Relaxed point defects in RbY2CuS4 (Cmcm)

Each is one defect in a periodic cell, named by the atoms that it adds and removes. Nearby atoms may have rearranged, and its site needn't be the most stable one. Unless it was free, the lattice is the bulk crystal's, which may come from another functional.

One S vacancy (Cu10Rb10S39Y20, charge +2), loosely relaxed in r2SCAN:
79
Lattice="-9.9379 -6.8532 0 9.9379 -6.8532 0 0 0 13.7475" pbc="T T T"
S -0.002 -13.701 0.013
S -5.957 -6.842 0.015
S -1.967 -6.825 0.03
S 1.97 -6.829 0.031
S 5.96 -6.836 0.013
Y 0.001 -8.697 0.494
Y -3.983 -8.677 0.825
Y 3.985 -8.677 0.825
Y -1.989 -1.85 0.857
Y 1.988 -1.848 0.855
S -1.889 -10.315 1.49
S 1.889 -10.314 1.488
S -3.993 -3.567 1.503
S 0 -3.575 1.504
S 3.992 -3.567 1.502
Rb 0.002 -12.231 3.435
Cu -2.429 -9.396 3.437
Cu 2.435 -9.397 3.434
Cu -5.992 -9.138 3.434
Cu 5.99 -9.137 3.436
S -7.958 -7.908 3.435
S -4.018 -7.872 3.434
S 4.021 -7.871 3.434
S 7.96 -7.907 3.435
Rb -5.982 -5.411 3.435
Rb -1.966 -5.411 3.437
Rb 1.968 -5.414 3.437
Rb 5.985 -5.412 3.435
Cu 0 -2.276 3.434
S -1.887 -10.313 5.383
S 1.894 -10.313 5.382
S -3.991 -3.565 5.37
S 0.003 -3.575 5.364
S 3.998 -3.564 5.371
Y -3.979 -8.67 6.046
Y 3.988 -8.67 6.046
Y -1.982 -1.85 6.013
Y 1.988 -1.849 6.014
Y 0.003 -8.698 6.381
S -1.96 -6.825 6.842
S 1.966 -6.829 6.84
S 0.001 -13.699 6.858
S -5.963 -6.84 6.856
S 5.969 -6.835 6.857
Y -2.009 -11.918 7.721
Y 2.014 -11.92 7.72
Y -3.978 -4.989 7.727
Y 0.003 -4.953 7.74
Y 3.977 -4.99 7.727
S -3.946 -10.148 8.36
S 3.948 -10.145 8.362
S -1.998 -3.268 8.374
S 2.003 -3.266 8.374
S 0.003 -10.192 8.461
Cu 0.003 -11.553 10.309
Rb -5.934 -8.326 10.31
Rb -2.016 -8.297 10.308
Rb 2.02 -8.296 10.309
Rb 5.937 -8.327 10.309
S -7.93 -5.832 10.309
S -3.978 -5.779 10.309
S 0.002 -5.797 10.308
S 3.982 -5.78 10.309
S 7.935 -5.832 10.309
Cu -5.97 -4.571 10.308
Cu -1.982 -4.569 10.308
Cu 1.987 -4.568 10.309
Cu 5.974 -4.572 10.307
Rb 0.003 -1.474 10.311
S 0.003 -10.194 12.158
S -1.997 -3.27 12.245
S 2.002 -3.267 12.244
S -3.944 -10.147 12.254
S 3.947 -10.146 12.254
Y -2.012 -11.92 12.898
Y 2.017 -11.923 12.899
Y -3.979 -4.986 12.891
Y 0.004 -4.956 12.877
Y 3.978 -4.985 12.889

One Y vacancy (Cu10Rb10S40Y19, charge -3), loosely relaxed in r2SCAN:
79
Lattice="-9.9379 -6.8532 0 9.9379 -6.8532 0 0 0 13.7475" pbc="T T T"
S -0.004 -0.019 0.006
Y -3.825 -8.688 0.833
Y 3.822 -8.689 0.834
Y -2.015 -1.817 0.81
Y 2.012 -1.816 0.809
S -2.078 -10.496 1.527
S 2.072 -10.492 1.524
S -3.989 -3.507 1.482
S -0.002 -3.529 1.485
S 3.984 -3.508 1.484
Rb -0.001 -12.173 3.343
Rb -1.961 -5.427 3.347
Rb 1.958 -5.429 3.349
Cu -1.952 -9.154 3.415
Cu 1.948 -9.155 3.412
Cu -5.967 -9.11 3.439
Cu 5.962 -9.11 3.437
S -7.959 -7.89 3.437
S 7.955 -7.89 3.436
Rb -5.926 -5.397 3.421
Rb 5.922 -5.399 3.425
Cu -0.002 -2.268 3.44
S -3.962 -7.916 3.456
S -0.001 -7.933 3.511
S 3.958 -7.915 3.455
S -2.009 -10.462 5.391
S 2.007 -10.462 5.39
S -3.959 -3.575 5.368
S -0.001 -3.577 5.369
S 3.958 -3.576 5.369
Y -3.959 -8.714 5.999
Y 0.001 -8.714 5.953
Y 3.957 -8.714 5.999
Y -1.988 -1.837 6.003
Y 1.988 -1.838 6.003
S -5.96 -6.865 6.877
S -2 -6.863 6.904
S 1.997 -6.861 6.904
S 5.957 -6.867 6.876
S -0.001 -0.025 6.879
Y -3.981 -5.018 7.725
Y -0.003 -5.029 7.726
Y 3.977 -5.018 7.726
Y -1.974 -11.869 7.762
Y 1.968 -11.868 7.761
S -0.002 -10.15 8.386
S -3.976 -10.133 8.371
S 3.972 -10.133 8.371
S -1.986 -3.283 8.358
S 1.982 -3.283 8.359
Cu -0.001 -11.444 10.331
Rb -5.954 -8.32 10.334
Rb 5.953 -8.319 10.334
S -7.936 -5.831 10.306
S -3.979 -5.789 10.293
S -0.001 -5.783 10.31
S 3.977 -5.79 10.293
S 7.934 -5.832 10.308
Cu -5.978 -4.585 10.302
Cu -1.994 -4.569 10.301
Cu 1.993 -4.57 10.302
Cu 5.977 -4.585 10.302
Rb -0.002 -1.46 10.327
Rb -1.95 -8.313 10.381
Rb 1.949 -8.311 10.381
S 0 -10.184 12.235
S -3.955 -10.112 12.221
S 3.956 -10.114 12.223
S -1.964 -3.289 12.244
S 1.964 -3.288 12.243
Y -3.987 -5.004 12.922
Y 3.988 -5.003 12.921
Y -1.945 -11.783 12.968
Y 1.943 -11.786 12.968
Y 0 -5.131 12.981
S -5.979 -6.865 13.725
S 5.977 -6.866 13.723
S -2.103 -6.736 13.713
S 2.102 -6.736 13.718

One Y vacancy (Cu10Rb10S40Y19, charge -2, atomic moments summing to 0.8 μB), loosely relaxed in r2SCAN:
79
Lattice="-9.9379 -6.8532 0 9.9379 -6.8532 0 0 0 13.7475" pbc="T T T"
S -0.002 -0.001 0.005
Y -3.851 -8.678 0.798
Y 3.848 -8.668 0.807
Y -2.01 -1.818 0.812
Y 2.005 -1.822 0.81
S -2.065 -10.451 1.521
S 2.045 -10.441 1.518
S -3.998 -3.508 1.485
S -0.004 -3.535 1.488
S 3.99 -3.509 1.478
Rb -1.957 -5.431 3.339
Rb 1.962 -5.426 3.339
Rb -0.004 -12.18 3.35
Cu -5.969 -9.116 3.431
Cu -1.944 -9.133 3.387
Cu 1.965 -9.139 3.395
Cu 5.971 -9.116 3.441
S -7.954 -7.891 3.438
S -3.958 -7.944 3.45
S 7.956 -7.89 3.44
Rb -5.933 -5.4 3.405
Rb 5.933 -5.395 3.409
Cu 0 -2.269 3.441
S 0.007 -8.007 3.486
S 3.964 -7.935 3.456
S -2.011 -10.452 5.396
S 2.009 -10.446 5.392
S -3.961 -3.581 5.37
S 0 -3.587 5.362
S 3.959 -3.581 5.366
Y -3.976 -8.718 6.024
Y -0.006 -8.722 6.019
Y 3.976 -8.712 6.029
Y -1.977 -1.844 6.004
Y 1.98 -1.845 6.003
S -5.962 -6.865 6.874
S -1.993 -6.865 6.89
S 1.99 -6.866 6.895
S 5.962 -6.867 6.873
S 0 -0.006 6.885
Y -3.977 -5.015 7.731
Y -0.002 -5.018 7.733
Y 3.975 -5.015 7.728
Y -1.99 -11.876 7.754
Y 1.985 -11.874 7.754
S -0.002 -10.17 8.39
S -3.974 -10.133 8.375
S 3.97 -10.135 8.378
S -1.989 -3.28 8.362
S 1.986 -3.28 8.361
Cu -0.006 -11.468 10.345
Rb -5.953 -8.316 10.333
Rb 5.948 -8.32 10.338
S -7.939 -5.817 10.316
S -3.982 -5.787 10.297
S -0.002 -5.785 10.307
S 3.977 -5.791 10.294
S 7.933 -5.822 10.316
Cu -5.981 -4.589 10.315
Cu -1.996 -4.57 10.304
Cu 1.993 -4.571 10.3
Cu 5.976 -4.587 10.301
Rb -0.001 -1.464 10.328
Rb -1.951 -8.31 10.384
Rb 1.946 -8.314 10.39
S -0.004 -10.205 12.234
S -3.956 -10.117 12.217
S 3.953 -10.12 12.229
S -1.965 -3.283 12.241
S 1.964 -3.285 12.239
Y -3.975 -4.994 12.918
Y 3.977 -4.997 12.912
Y -1.961 -11.791 12.97
Y 1.951 -11.793 12.971
Y -0.004 -5.127 12.973
S 5.976 -6.854 13.727
S -5.982 -6.848 13.734
S -2.11 -6.743 13.722
S 2.105 -6.737 13.725

One interstitial S atom (Cu10Rb10S41Y20, charge -2), loosely relaxed in r2SCAN:
81
Lattice="-9.9379 -6.8532 0 9.9379 -6.8532 0 0 0 13.7475" pbc="T T T"
S 0.038 -13.663 0.016
S -2.024 -6.811 0.011
Y -0.024 -8.713 0.787
Y -3.959 -8.612 0.839
Y -1.968 -1.857 0.785
Y 1.966 -1.763 0.84
Y 3.97 -8.584 0.857
S -2.047 -10.426 1.497
S 1.966 -10.408 1.491
S 3.973 -6.15 1.454
S -3.961 -3.552 1.489
S 0.052 -3.573 1.497
S 3.972 -3.213 1.487
Rb -0.049 -12.216 3.406
Cu -2.005 -9.121 3.43
S -0.01 -7.92 3.428
S 7.955 -7.92 3.429
Rb -1.943 -5.361 3.402
Rb -5.967 -5.321 3.426
Cu 0.012 -2.268 3.431
Cu 1.908 -9.2 3.478
Cu 6.036 -9.199 3.478
Cu -5.966 -8.996 3.503
S -7.986 -7.824 3.476
S -3.945 -7.824 3.477
S 3.972 -8.187 3.641
Rb 1.975 -5.411 3.613
Rb 5.971 -5.409 3.615
S 1.937 -10.485 5.432
S -1.988 -10.389 5.388
S -3.929 -3.632 5.432
S -0.002 -3.537 5.388
S 3.972 -3.517 5.396
Y -3.974 -8.663 6.023
Y 0.01 -8.693 6.017
Y -1.999 -1.842 6.016
Y 1.984 -1.809 6.022
Y 3.974 -8.758 6.106
S -5.964 -6.85 6.909
S -1.977 -6.853 6.888
S 1.988 -6.853 6.898
S 5.958 -6.855 6.897
S 9.92 -6.851 6.888
Y -1.995 -11.85 7.725
Y -0.001 -4.998 7.725
Y 1.966 -11.884 7.758
Y -3.96 -5.03 7.759
Y 3.972 -4.994 7.755
S 3.972 -10.195 8.417
S -3.974 -10.117 8.369
S -0.006 -10.131 8.372
S -1.986 -3.276 8.373
S 1.98 -3.263 8.369
Cu 0.013 -11.452 10.284
Rb -5.965 -8.341 10.35
Rb -1.971 -8.325 10.342
Rb 1.979 -8.322 10.275
Rb 5.967 -8.322 10.273
S -7.954 -5.834 10.326
S -3.976 -5.835 10.325
S -0.009 -5.79 10.255
S 3.972 -5.786 10.302
S 7.954 -5.79 10.255
Cu -5.964 -4.609 10.347
Cu -2.004 -4.599 10.284
Cu 1.983 -4.567 10.297
Cu 5.963 -4.569 10.295
Rb -0.022 -1.471 10.34
S -0.02 -10.185 12.22
S 3.975 -10.125 12.239
S -1.971 -3.332 12.22
S -3.964 -10.143 12.254
S 1.974 -3.288 12.253
Y -2.003 -11.914 12.882
Y 1.992 -11.831 12.912
Y 0.013 -5.059 12.882
Y -3.985 -4.983 12.913
Y 3.973 -5.013 12.983
S 1.676 -7.092 13.289
S 6.268 -7.092 13.286
S -5.969 -6.773 13.73

One interstitial S atom (Cu10Rb10S41Y20, charge -1, atomic moments summing to 0.7 μB), relaxed in r2SCAN:
81
Lattice="-9.9379 -6.8532 0 9.9379 -6.8532 0 0 0 13.7475" pbc="T T T"
S -2.032 -6.851 0.019
S -5.976 -6.815 0.004
S 0.015 -13.658 0.054
Y 4.003 -8.618 0.831
Y -1.987 -1.864 0.816
Y -4.004 -8.673 0.874
Y -0.029 -8.699 0.856
Y 1.946 -1.777 0.854
S 5.121 -6.241 1.157
S -2.037 -10.414 1.532
S 1.975 -10.387 1.502
S -3.987 -3.551 1.501
S 0.008 -3.566 1.498
S 3.903 -3.386 1.518
Rb -0.051 -12.22 3.426
S 7.928 -7.92 3.434
Rb -1.991 -5.365 3.421
Rb 2.061 -5.406 3.359
Rb -5.99 -5.347 3.428
Cu -0.012 -2.275 3.442
Cu 1.908 -9.157 3.48
Cu -5.991 -9.052 3.489
Cu -2.014 -9.106 3.458
Cu 5.944 -9.146 3.468
S 3.92 -8.013 3.547
S -7.998 -7.852 3.469
S -3.988 -7.858 3.472
S -0.021 -7.885 3.454
Rb 5.995 -5.383 3.868
S 1.938 -10.454 5.412
S -1.977 -10.352 5.426
S -3.985 -3.593 5.403
S 0.002 -3.576 5.369
S 3.933 -3.52 5.41
Y -4.002 -8.657 6.043
Y 0.011 -8.67 6.041
Y -2.001 -1.864 6.01
Y 1.954 -1.819 6.031
Y 3.944 -8.731 6.055
S -2 -6.851 6.886
S 5.949 -6.862 6.916
S 9.895 -6.857 6.885
S -5.99 -6.844 6.898
S 1.986 -6.845 6.894
Y 1.942 -11.879 7.749
Y -1.996 -11.837 7.75
Y -3.99 -5.029 7.738
Y -0.008 -5.013 7.724
Y 3.945 -4.987 7.756
S 3.936 -10.186 8.381
S -4 -10.119 8.379
S -0.005 -10.114 8.391
S -1.988 -3.307 8.356
S 1.95 -3.263 8.383
Rb 5.94 -8.345 10.076
Cu -0.002 -11.419 10.318
Rb -5.993 -8.327 10.346
Rb -2.005 -8.328 10.342
Rb 1.98 -8.319 10.341
S -7.978 -5.814 10.334
S -3.999 -5.822 10.314
S -0.01 -5.819 10.288
S 3.947 -5.781 10.313
S 7.943 -5.753 10.28
Cu -5.985 -4.596 10.33
Cu -2.004 -4.616 10.284
Cu 1.953 -4.561 10.309
Cu 5.937 -4.558 10.311
Rb -0.064 -1.453 10.352
S 3.964 -10.137 12.243
S -1.982 -3.362 12.228
S -0.034 -10.15 12.265
S -3.995 -10.145 12.273
S 1.941 -3.273 12.258
Y -2.031 -11.898 12.924
Y 1.97 -11.838 12.922
S 6.355 -7.283 12.934
Y -3.995 -5.002 12.906
Y -0.01 -5.045 12.895
Y 3.938 -4.996 12.932
S 1.87 -6.914 13.643

One interstitial Y atom (Cu10Rb10S40Y21, charge +3), loosely relaxed in r2SCAN:
81
Lattice="-9.9379 -6.8532 0 9.9379 -6.8532 0 0 0 13.7475" pbc="T T T"
Y -0.08 -8.863 0.701
Y 4.052 -8.863 0.702
Y -3.968 -8.712 0.826
Y -1.996 -1.862 0.826
Y 1.986 -1.916 0.841
S 1.984 -10.435 1.442
S -2.001 -10.461 1.492
S -3.967 -3.608 1.493
S 0.138 -3.886 1.58
S 3.83 -3.888 1.584
Y 1.984 -5.963 1.933
S 0.102 -7.652 3.208
S 3.873 -7.653 3.205
Cu -1.953 -9.044 3.341
Cu 1.988 -8.975 3.306
Cu 5.925 -9.046 3.34
Rb 0.038 -12.249 3.432
Cu -5.971 -9.201 3.402
S -7.951 -7.986 3.394
S -4.007 -7.935 3.366
S 7.981 -7.939 3.365
Rb -6.008 -5.396 3.432
Cu 0.008 -2.35 3.4
Rb -2.102 -5.335 3.536
Rb 6.079 -5.337 3.534
Rb 1.992 -5.291 4.638
S -1.909 -10.256 5.319
S 1.988 -10.254 5.275
S -4.054 -3.403 5.318
S -0.1 -3.385 5.474
S 4.081 -3.382 5.476
Y -3.903 -8.558 6.035
Y -2.057 -1.709 6.035
Y 0.03 -8.604 6.069
Y 3.946 -8.604 6.069
Y 1.989 -1.698 6.07
S -0.014 -13.585 6.792
S -5.95 -6.731 6.792
S -1.958 -6.724 6.784
S 5.935 -6.726 6.785
S 1.987 -6.881 7.151
Y -1.978 -11.772 7.676
Y 1.985 -11.787 7.657
Y -3.985 -4.919 7.674
Y -0.07 -4.898 7.786
Y 4.043 -4.899 7.788
S 0.004 -10.068 8.328
S 3.97 -10.069 8.328
S -3.926 -10.042 8.383
S -2.038 -3.187 8.383
S 1.987 -3.242 8.371
Cu -0.001 -11.436 10.218
S -7.952 -5.784 10.216
S -3.976 -5.784 10.235
S 7.95 -5.783 10.237
Cu -5.963 -4.585 10.218
Rb -5.968 -8.297 10.324
Rb -1.985 -8.301 10.32
Rb 1.987 -8.329 10.257
Rb 5.961 -8.3 10.32
S -0.02 -5.799 10.26
S 3.995 -5.799 10.263
Cu 1.99 -4.563 10.283
Cu -2.005 -4.542 10.278
Cu 5.979 -4.54 10.279
Rb 0.002 -1.446 10.326
S 0.003 -10.22 12.175
S 3.973 -10.222 12.175
S -3.944 -10.163 12.257
S 1.987 -3.354 12.254
S -2.019 -3.309 12.257
Y -0.097 -5.021 12.743
Y 4.072 -5.019 12.745
Y -1.966 -11.952 12.839
Y 1.986 -11.943 12.837
Y -3.996 -5.098 12.838
S 1.987 -7.023 13.388
S -5.98 -6.959 13.714
S -2.013 -6.925 13.666
S 5.986 -6.925 13.669
S 0.014 -0.108 13.715

One interstitial Y atom (Cu10Rb10S40Y21, charge +2, atomic moments summing to 0.6 μB), loosely relaxed in r2SCAN:
81
Lattice="-9.9379 -6.8532 0 9.9379 -6.8532 0 0 0 13.7475" pbc="T T T"
Y -0.084 -8.84 0.699
Y 4.058 -8.837 0.7
Y -3.997 -8.712 0.81
Y -1.969 -1.857 0.809
Y 1.983 -1.911 0.818
S 1.986 -10.432 1.449
S -1.997 -10.46 1.497
S -3.971 -3.607 1.496
S 0.128 -3.89 1.583
S 3.849 -3.886 1.581
Y 1.992 -5.915 1.898
S 0.104 -7.66 3.231
S 3.871 -7.661 3.231
Cu -1.954 -9.045 3.343
Cu 1.987 -8.988 3.313
Cu 5.926 -9.047 3.341
Rb 0.041 -12.251 3.418
Cu -5.97 -9.202 3.401
S -7.951 -7.992 3.397
S -4.007 -7.936 3.369
S 7.982 -7.94 3.368
Rb -6.008 -5.399 3.415
Cu 0.006 -2.351 3.399
Rb -2.098 -5.343 3.515
Rb 6.075 -5.346 3.516
Rb 1.99 -5.309 4.63
S -1.917 -10.269 5.318
S 1.988 -10.276 5.282
S -4.046 -3.417 5.317
S -0.098 -3.396 5.472
S 4.077 -3.395 5.473
Y -3.904 -8.559 6.025
Y 0.027 -8.615 6.043
Y 3.949 -8.615 6.044
Y -2.055 -1.708 6.024
Y 1.988 -1.704 6.06
S -0.008 -13.591 6.795
S -5.956 -6.739 6.794
S -1.954 -6.722 6.789
S 5.93 -6.725 6.791
S 1.987 -6.893 7.145
Y -1.972 -11.778 7.683
Y 1.986 -11.787 7.667
Y -3.994 -4.925 7.682
Y -0.063 -4.9 7.79
Y 4.035 -4.901 7.792
S 0.004 -10.067 8.325
S 3.97 -10.066 8.325
S -3.927 -10.045 8.377
S -2.039 -3.191 8.376
S 1.987 -3.238 8.37
Cu -0.001 -11.431 10.224
S -7.951 -5.781 10.219
S -3.979 -5.784 10.237
S 7.953 -5.784 10.238
Cu -5.963 -4.579 10.224
Rb -5.972 -8.298 10.338
Rb -1.987 -8.303 10.33
Rb 1.987 -8.333 10.263
Rb 5.962 -8.302 10.329
S -0.022 -5.798 10.264
S 3.997 -5.799 10.267
Cu 1.99 -4.564 10.285
Cu -2.007 -4.542 10.276
Cu 5.981 -4.54 10.277
Rb 0.006 -1.445 10.339
S -3.94 -10.151 12.244
S 0.003 -10.199 12.173
S 3.972 -10.198 12.171
S -2.024 -3.3 12.245
S 1.989 -3.356 12.25
Y -0.113 -5.025 12.762
Y 4.093 -5.027 12.766
Y -1.959 -11.958 12.867
Y 1.985 -11.953 12.865
Y -4.009 -5.102 12.865
S 1.98 -7.016 13.379
S -5.979 -6.934 13.708
S -2.022 -6.92 13.672
S 5.993 -6.919 13.675
S 0.017 -0.079 13.707

One interstitial Cu atom (Cu11Rb10S40Y20, charge +1), relaxed in r2SCAN:
81
Lattice="-9.9379 -6.8532 0 9.9379 -6.8532 0 0 0 13.7475" pbc="T T T"
S 1.989 -6.78 0.057
Y -3.993 -8.699 0.838
Cu 1.987 -4.613 0.82
Y -1.971 -1.844 0.837
Y -0.028 -8.698 0.869
Y 4.002 -8.699 0.87
Y 1.987 -1.69 0.867
S -2.01 -10.424 1.484
S 1.985 -10.399 1.487
S -3.954 -3.57 1.485
S 0.051 -3.608 1.504
S 3.921 -3.608 1.505
Rb -0.007 -12.234 3.438
Cu -5.977 -9.132 3.43
Cu -1.998 -9.134 3.422
Cu 1.987 -9.128 3.433
Cu 5.972 -9.133 3.423
S -7.951 -7.891 3.448
S -3.993 -7.921 3.411
S -0.012 -7.913 3.433
S 3.986 -7.913 3.433
S 7.967 -7.921 3.411
Rb -5.958 -5.379 3.438
Rb -1.996 -5.4 3.443
Rb 5.971 -5.4 3.443
Cu 0.013 -2.279 3.43
Rb 1.986 -5.473 3.759
S -1.994 -10.414 5.366
S 1.987 -10.417 5.372
S -3.968 -3.56 5.367
S -0.007 -3.533 5.381
S 3.983 -3.534 5.381
Y -3.965 -8.676 6.02
Y -0.005 -8.703 6.025
Y 3.981 -8.703 6.025
Y -1.996 -1.822 6.02
Y 1.988 -1.816 6.053
S -0.002 -13.702 6.871
S 1.987 -6.863 6.889
S -5.962 -6.849 6.872
S -1.987 -6.849 6.853
S 5.961 -6.849 6.853
Y -1.991 -11.869 7.707
Y 1.986 -11.868 7.715
Y -3.975 -5.016 7.708
Y -0.01 -5.007 7.69
Y 3.981 -5.008 7.691
S -3.979 -10.14 8.358
S -0.004 -10.147 8.362
S 3.977 -10.147 8.362
S -1.987 -3.286 8.358
S 1.986 -3.298 8.379
Cu 0.002 -11.419 10.312
Rb -5.984 -8.324 10.318
Rb -2.002 -8.317 10.269
Rb 1.987 -8.318 10.259
Rb 5.977 -8.318 10.268
S -7.95 -5.788 10.311
S -3.988 -5.799 10.303
S -0.012 -5.818 10.259
S 3.987 -5.818 10.26
S 7.963 -5.799 10.303
Cu -5.964 -4.565 10.312
Cu -2.004 -4.574 10.281
Cu 1.987 -4.589 10.319
Cu 5.979 -4.574 10.281
Rb 0.019 -1.47 10.318
S -3.951 -10.131 12.227
S 0.004 -10.101 12.24
S 3.973 -10.1 12.239
S -2.011 -3.278 12.227
S 1.988 -3.376 12.32
Y -0.138 -5.077 12.773
Y 4.113 -5.075 12.772
Y -1.955 -11.854 12.876
Y 1.989 -11.816 12.873
Y -4.009 -4.999 12.875
S 0.004 -13.687 13.737
S -2.03 -6.866 13.731
S 6.001 -6.867 13.734
S -5.966 -6.835 13.737

S in place of one Rb atom (Cu10Rb9S41Y20, charge +1), loosely relaxed in r2SCAN:
80
Lattice="-9.9379 -6.8532 0 9.9379 -6.8532 0 0 0 13.7475" pbc="T T T"
S 5.981 -6.853 0.022
S -1.989 -6.85 0.004
Y -3.948 -8.711 0.817
Y -0.004 -8.721 0.835
Y 3.942 -8.709 0.797
Y -1.967 -1.787 0.804
Y 2.017 -1.807 0.771
S -1.975 -10.423 1.497
S 1.967 -10.426 1.484
S -3.991 -3.566 1.458
S 3.989 -3.566 1.495
S 0.003 -3.487 1.525
S 8.978 -6.905 2.786
Cu 5.597 -9.296 3.401
Cu -5.903 -9.148 3.445
Cu -1.965 -9.134 3.425
Cu 1.916 -9.138 3.414
S -7.854 -7.948 3.441
S -3.967 -7.899 3.43
S -0.02 -7.872 3.422
S 3.884 -7.872 3.425
Rb -6.053 -5.378 3.444
Rb 6.027 -5.391 3.455
Rb -2.001 -5.33 3.452
Rb 1.964 -5.325 3.461
Cu 0.001 -2.029 3.48
S 7.661 -8.244 3.649
S -1.969 -10.398 5.371
S 1.992 -10.388 5.371
S -3.938 -3.478 5.414
S 3.996 -3.548 5.401
S 0.004 -3.408 5.379
Y -3.942 -8.68 6.047
Y 0.014 -8.694 6.011
Y 3.949 -8.66 6.055
Y 2.032 -1.775 6.099
Y -1.96 -1.783 6.356
S -5.939 -6.81 6.864
S -1.97 -6.814 6.852
S 1.991 -6.8 6.868
S 5.977 -6.816 6.894
S 0.016 -13.692 6.963
Y -1.972 -11.798 7.725
Y 1.993 -11.809 7.71
Y -3.98 -5.02 7.728
Y 0.021 -5.033 7.742
Y 3.999 -4.991 7.741
S -3.971 -10.097 8.387
S 0.012 -10.085 8.373
S 4.01 -10.105 8.371
S 1.987 -3.286 8.382
S -1.97 -3.325 8.464
Cu 0.012 -11.407 10.289
Rb -5.969 -8.3 10.335
Rb -1.985 -8.304 10.332
Rb 2.011 -8.313 10.318
S -7.929 -5.759 10.278
S -3.971 -5.802 10.3
S 0.02 -5.802 10.312
S 3.995 -5.794 10.317
S 7.966 -5.771 10.297
Cu -5.942 -4.559 10.286
Cu 2.005 -4.584 10.312
Cu 5.98 -4.567 10.304
Rb 0.028 -1.442 10.329
Rb 5.988 -8.296 10.36
Cu -1.968 -4.614 10.363
S -3.959 -10.144 12.243
S 0.009 -10.127 12.233
S 3.988 -10.139 12.226
S -1.98 -3.29 12.266
S 2.001 -3.317 12.255
Y -1.952 -11.859 12.898
Y 1.985 -11.866 12.882
Y -3.978 -5.022 12.887
Y -0.008 -5.017 12.929
Y 4.007 -5.015 12.911
S 0.068 -0.078 13.435
S -5.935 -6.847 13.735
S 1.99 -6.837 13.744

S in place of one Rb atom (Cu10Rb9S41Y20, charge -1), loosely relaxed in r2SCAN:
80
Lattice="-9.9379 -6.8532 0 9.9379 -6.8532 0 0 0 13.7475" pbc="T T T"
S -5.955 -6.818 0.004
S -1.997 -6.824 0.006
S 1.978 -6.828 0.015
Y 3.945 -8.692 0.831
Y -3.984 -8.664 0.863
Y -0.007 -8.691 0.864
Y 1.955 -1.765 0.875
Y -1.967 -1.741 0.855
S 1.963 -10.414 1.486
S -2.002 -10.333 1.48
S -3.986 -3.547 1.48
S -0.006 -3.523 1.515
S 3.961 -3.53 1.51
S 8.836 -6.673 2.467
Cu 5.734 -9.195 3.417
Cu 1.919 -9.143 3.421
S -0.014 -7.859 3.438
S 3.915 -7.871 3.429
Rb -6.058 -5.385 3.434
Rb -2.007 -5.351 3.441
Rb 1.994 -5.367 3.443
Rb 6.04 -5.396 3.434
Cu -5.953 -9.117 3.468
Cu -1.975 -9.123 3.452
S -7.94 -7.908 3.484
S -3.976 -7.875 3.452
Cu 0.194 -2.438 3.526
S 7.872 -8.14 3.598
S -1.974 -10.415 5.378
S 1.997 -10.397 5.369
S 3.997 -3.576 5.397
S -3.928 -3.508 5.388
S 0.005 -3.589 5.474
Y -3.952 -8.692 6.016
Y 0.005 -8.708 5.99
Y 3.972 -8.669 6.018
Y 2.011 -1.83 6.037
Y -1.94 -1.816 6.244
S -5.948 -6.832 6.881
S -1.979 -6.844 6.889
S 2.003 -6.843 6.896
S 5.98 -6.834 6.92
S 0.018 -0.017 6.972
Y -1.972 -11.827 7.731
Y 1.999 -11.833 7.694
Y -3.976 -5.028 7.724
Y 3.988 -5.001 7.749
Y 0.029 -5.052 7.769
S -3.976 -10.115 8.389
S 0.015 -10.107 8.363
S 4.008 -10.118 8.355
S -1.981 -3.32 8.439
S 2.003 -3.29 8.4
Cu 0.01 -11.401 10.294
Rb -5.97 -8.295 10.348
Rb -1.986 -8.311 10.33
Rb 2.007 -8.314 10.312
Rb 5.983 -8.292 10.339
S -3.968 -5.801 10.308
S 0.015 -5.815 10.35
S 3.981 -5.79 10.327
S 7.955 -5.76 10.314
S -7.925 -5.75 10.267
Cu -5.931 -4.553 10.288
Cu 1.993 -4.571 10.341
Cu 5.961 -4.561 10.326
Rb 0.02 -1.446 10.296
Cu -1.969 -4.599 10.359
S -0.001 -10.116 12.244
S 3.995 -10.119 12.227
S -3.971 -10.135 12.27
S -1.979 -3.278 12.264
S 1.989 -3.281 12.274
Y 1.986 -11.844 12.876
Y -3.972 -4.995 12.903
Y 0.001 -4.997 12.932
Y 3.973 -4.991 12.922
Y -1.953 -11.866 12.951
S 0.099 -0.067 13.316
S 5.921 -6.855 13.691
